Relaxed structures: Ni(111) on Zr-ended SrZrO3(101) (orthorhombic perovskite structure)

The metal film is strained to fit the substrate, and the learned potential PET-MAD placed it. DFT then relaxed the substrate's upper half and the film's two nearest planes, with the rest of the film rigid.

The substrate's slab alone (48 O, 16 Sr and 16 Zr atoms), relaxed in r2SCAN+rVV10:
80
Lattice="0 8.1875 0 -16.4056 0 0 0 0 25.6857" pbc="T T F"
O -12.02 0.35 5.501
O -3.817 0.35 5.501
O -12.02 3.743 5.501
O -3.817 3.743 5.501
O -8.404 4.5 5.5
O -0.202 4.5 5.5
Sr -14.701 6.141 5.531
Sr -10.205 6.142 5.512
Sr -6.499 6.141 5.531
Sr -2.002 6.142 5.512
O -8.404 7.784 5.501
O -0.201 7.784 5.501
Sr -13.973 2.047 5.717
Sr -10.179 2.047 5.717
Sr -5.771 2.047 5.717
Sr -1.976 2.047 5.717
O -16.103 2.047 7.051
O -7.9 2.047 7.051
O -14.292 4.44 7.231
O -6.089 4.44 7.231
O -14.291 7.843 7.231
O -6.089 7.843 7.231
O -11.822 6.141 7.321
O -3.619 6.141 7.321
Zr -16.35 0.014 7.489
Zr -8.147 0.014 7.489
Zr -16.35 4.08 7.487
Zr -12.229 4.1 7.489
Zr -8.147 4.08 7.487
Zr -4.026 4.1 7.489
Zr -12.229 8.182 7.489
Zr -4.026 8.182 7.489
O -10.184 0.325 7.832
O -1.981 0.325 7.832
O -12.62 2.047 7.765
O -4.417 2.047 7.765
O -10.184 3.769 7.832
O -1.981 3.769 7.832
O -8.363 6.141 7.92
O -0.16 6.141 7.92
Sr -14.419 6.14 9.537
Sr -6.216 6.14 9.537
O -16 0.318 9.567
O -7.797 0.318 9.567
O -16 3.776 9.567
O -7.798 3.776 9.567
O -12.506 4.422 9.605
O -4.304 4.422 9.605
Sr -10.253 6.14 9.643
Sr -2.05 6.14 9.643
O -12.507 7.859 9.605
O -4.304 7.859 9.605
Sr -10.131 2.046 9.819
Sr -1.929 2.046 9.819
Sr -14.162 2.047 9.867
Sr -5.959 2.047 9.867
O -10.164 4.172 11.272
O -1.962 4.172 11.272
O -16.259 6.14 11.287
O -8.056 6.14 11.287
O -10.164 8.108 11.27
O -1.962 8.108 11.27
O -12.12 2.046 11.385
O -3.917 2.046 11.385
Zr -16.288 0.026 11.507
Zr -8.086 0.026 11.507
Zr -16.289 4.066 11.507
Zr -8.086 4.066 11.507
Zr -12.243 4.166 11.555
Zr -4.04 4.166 11.555
Zr -12.243 8.115 11.554
Zr -4.04 8.115 11.554
O -14.268 0.108 11.788
O -6.065 0.108 11.788
O -8.3 2.046 11.789
O -0.097 2.046 11.789
O -14.268 3.983 11.788
O -6.065 3.983 11.788
O -12.179 6.14 12.006
O -3.976 6.14 12.006

The strained film alone (112 Ni atoms), relaxed in r2SCAN+rVV10:
112
Lattice="0 8.1875 0 -16.4056 0 0 0 0 25.6857" pbc="T T F"
Ni -14.972 1.809 14.162
Ni -12.629 1.809 14.162
Ni -10.285 1.809 14.162
Ni -7.941 1.809 14.162
Ni -5.598 1.809 14.162
Ni -3.254 1.809 14.162
Ni -0.91 1.809 14.162
Ni -16.144 3.856 14.162
Ni -13.8 3.856 14.162
Ni -11.457 3.856 14.162
Ni -9.113 3.856 14.162
Ni -6.769 3.856 14.162
Ni -4.426 3.856 14.162
Ni -2.082 3.856 14.162
Ni -14.972 5.903 14.162
Ni -12.629 5.903 14.162
Ni -10.285 5.903 14.162
Ni -7.941 5.903 14.162
Ni -5.598 5.903 14.162
Ni -3.254 5.903 14.162
Ni -0.91 5.903 14.162
Ni -16.144 7.95 14.162
Ni -13.8 7.95 14.162
Ni -11.457 7.95 14.162
Ni -9.113 7.95 14.162
Ni -6.769 7.95 14.162
Ni -4.426 7.95 14.162
Ni -2.082 7.95 14.162
Ni -14.972 0.444 16.196
Ni -12.629 0.444 16.196
Ni -10.285 0.444 16.196
Ni -7.941 0.444 16.196
Ni -5.598 0.444 16.196
Ni -3.254 0.444 16.196
Ni -0.91 0.444 16.196
Ni -16.144 2.491 16.196
Ni -13.8 2.491 16.196
Ni -11.457 2.491 16.196
Ni -9.113 2.491 16.196
Ni -6.769 2.491 16.196
Ni -4.426 2.491 16.196
Ni -2.082 2.491 16.196
Ni -14.972 4.538 16.196
Ni -12.629 4.538 16.196
Ni -10.285 4.538 16.196
Ni -7.941 4.538 16.196
Ni -5.598 4.538 16.196
Ni -3.254 4.538 16.196
Ni -0.91 4.538 16.196
Ni -16.144 6.585 16.196
Ni -13.8 6.585 16.196
Ni -11.457 6.585 16.196
Ni -9.113 6.585 16.196
Ni -6.769 6.585 16.196
Ni -4.426 6.585 16.196
Ni -2.082 6.585 16.196
Ni -16.144 1.121 18.245
Ni -13.801 1.121 18.245
Ni -11.457 1.121 18.245
Ni -9.113 1.121 18.245
Ni -6.77 1.121 18.245
Ni -4.426 1.121 18.245
Ni -2.082 1.121 18.245
Ni -14.973 3.168 18.245
Ni -12.629 3.168 18.245
Ni -10.285 3.168 18.245
Ni -7.941 3.168 18.245
Ni -5.598 3.168 18.245
Ni -3.254 3.168 18.245
Ni -0.911 3.168 18.245
Ni -16.144 5.215 18.245
Ni -13.801 5.215 18.245
Ni -11.457 5.215 18.245
Ni -9.113 5.215 18.245
Ni -6.77 5.215 18.245
Ni -4.426 5.215 18.245
Ni -2.082 5.215 18.245
Ni -14.973 7.262 18.245
Ni -12.629 7.262 18.245
Ni -10.285 7.262 18.245
Ni -7.941 7.262 18.245
Ni -5.598 7.262 18.245
Ni -3.254 7.262 18.245
Ni -0.911 7.262 18.245
Ni -14.973 1.804 20.246
Ni -12.629 1.804 20.246
Ni -10.285 1.804 20.246
Ni -7.941 1.804 20.246
Ni -5.598 1.804 20.246
Ni -3.254 1.804 20.246
Ni -0.911 1.804 20.246
Ni -16.144 3.851 20.246
Ni -13.801 3.851 20.246
Ni -11.457 3.851 20.246
Ni -9.113 3.851 20.246
Ni -6.77 3.851 20.246
Ni -4.426 3.851 20.246
Ni -2.082 3.851 20.246
Ni -14.973 5.897 20.246
Ni -12.629 5.897 20.246
Ni -10.285 5.897 20.246
Ni -7.941 5.897 20.246
Ni -5.598 5.897 20.246
Ni -3.254 5.897 20.246
Ni -0.911 5.897 20.246
Ni -16.144 7.944 20.246
Ni -13.801 7.944 20.246
Ni -11.457 7.944 20.246
Ni -9.113 7.944 20.246
Ni -6.77 7.944 20.246
Ni -4.426 7.944 20.246
Ni -2.082 7.944 20.246
